Relaxed crystal structures

UZrO4 (P-1), relaxed in r2SCAN:
{"group": "P-1", "cell": {"a": 5.256, "b": 5.42, "c": 6.586, "alpha": 110.95, "beta": 112.71, "gamma": 94.63}, "sites": [["U", "2i", 0.1131, 0.3629, 0.2321], ["Zr", "2i", 0.3527, 0.0969, 0.7036], ["O", "2i", 0.0363, 0.266, 0.5474], ["O", "2i", 0.2152, 0.0406, 0.9373], ["O", "2i", 0.2769, 0.6032, 0.0619], ["O", "2i", 0.4854, 0.2183, 0.4486]]}

UTiO4 (C2/c), relaxed in r2SCAN:
{"group": "C2/c", "cell": {"a": 6.859, "b": 11.023, "c": 4.995, "beta": 129.48}, "sites": [["U", "4e", 0, 0.1335, 0.25], ["Ti", "4e", 0, 0.593, 0.25], ["O", "8f", 0.1509, 0.2958, 0.6521], ["O", "8f", 0.2435, 0.4667, 0.2144]]}

U2TiO6 (P2/c), relaxed in r2SCAN:
{"group": "P2/c", "cell": {"a": 8.079, "b": 5.452, "c": 5.324, "beta": 104.46}, "sites": [["U", "4g", 0.3232, 0.7465, 0.4347], ["Ti", "2e", 0, 0.188, 0.25], ["O", "4g", 0.1617, 0.4058, 0.1946], ["O", "4g", 0.1476, 0.9293, 0.0854], ["O", "2f", 0.5, 0.9847, 0.25], ["O", "2f", 0.5, 0.4878, 0.25]]}

UNpTiO6 (Pc), relaxed in r2SCAN:
{"group": "Pc", "cell": {"a": 8.051, "b": 5.434, "c": 5.323, "beta": 104.75}, "sites": [["U", "2a", 0.3232, 0.7463, 0.4347], ["Np", "2a", 0.6754, 0.2541, 0.5605], ["Ti", "2a", -0.0031, 0.1877, 0.2451], ["O", "2a", 0.1593, 0.407, 0.19], ["O", "2a", 0.8325, 0.5913, 0.7907], ["O", "2a", 0.1501, 0.9286, 0.0833], ["O", "2a", 0.8534, 0.0618, 0.913], ["O", "2a", 0.5025, 0.9905, 0.2627], ["O", "2a", 0.4967, 0.4929, 0.2438]]}

PaUTiO6 (Pc), relaxed in r2SCAN:
{"group": "Pc", "cell": {"a": 8.07, "b": 5.414, "c": 5.338, "beta": 104.32}, "sites": [["U", "2a", 0.3232, 0.7471, 0.4347], ["Pa", "2a", 0.6826, 0.2554, 0.5575], ["Ti", "2a", 0.005, 0.1873, 0.248], ["O", "2a", 0.1679, 0.4132, 0.1946], ["O", "2a", 0.8297, 0.578, 0.7887], ["O", "2a", 0.1512, 0.9337, 0.0857], ["O", "2a", 0.8448, 0.0591, 0.9119], ["O", "2a", 0.5085, 1.0046, 0.2593], ["O", "2a", 0.5071, 0.506, 0.2442]]}

Li7PaO6 (R3), no spin, relaxed in r2SCAN:
{"group": "R3", "cell": {"a": 5.649, "c": 15.708}, "sites": [["Pa", "3a", 0, 0, 0], ["Li", "3a", 0, 0, 0.3586], ["Li", "9b", 0.6526, 0.0451, 0.1231], ["Li", "9b", 0.3866, 0.0003, 0.8808], ["O", "9b", 0.2898, -0.0368, 0.0871], ["O", "9b", 0.6967, -0.0121, 0.9134]]}

PaUTiO6 (Pc), relaxed in PBE:
{"group": "Pc", "cell": {"a": 8.067, "b": 5.419, "c": 5.366, "beta": 104.08}, "sites": [["U", "2a", 0.3232, 0.7456, 0.4347], ["Pa", "2a", 0.681, 0.2553, 0.5545], ["Ti", "2a", 0.0069, 0.185, 0.2438], ["O", "2a", 0.1695, 0.4186, 0.2017], ["O", "2a", 0.8317, 0.5806, 0.7888], ["O", "2a", 0.1525, 0.9394, 0.0765], ["O", "2a", 0.8438, 0.0595, 0.9093], ["O", "2a", 0.5062, 0.0142, 0.2459], ["O", "2a", 0.5072, 0.5159, 0.251]]}

PaUTiO6 (P-1), relaxed in r2SCAN:
{"group": "P-1", "cell": {"a": 8.015, "b": 5.423, "c": 5.363, "alpha": 89.95, "beta": 104.1, "gamma": 89.83}, "sites": [["Pa", "2i", 0.323, 0.746, 0.4399], ["U", "2i", 0.316, 0.2558, 0.9381], ["Ti", "2i", 0.0031, 0.1875, 0.2507], ["O", "2i", 0.1694, 0.4252, 0.2112], ["O", "2i", 0.1696, 0.5865, 0.6982], ["O", "2i", 0.1532, 0.9323, 0.0862], ["O", "2i", 0.1556, 0.0541, 0.5733], ["O", "2i", 0.4999, 1.0148, 0.2563], ["O", "2i", 0.5008, 0.5167, 0.2574]]}
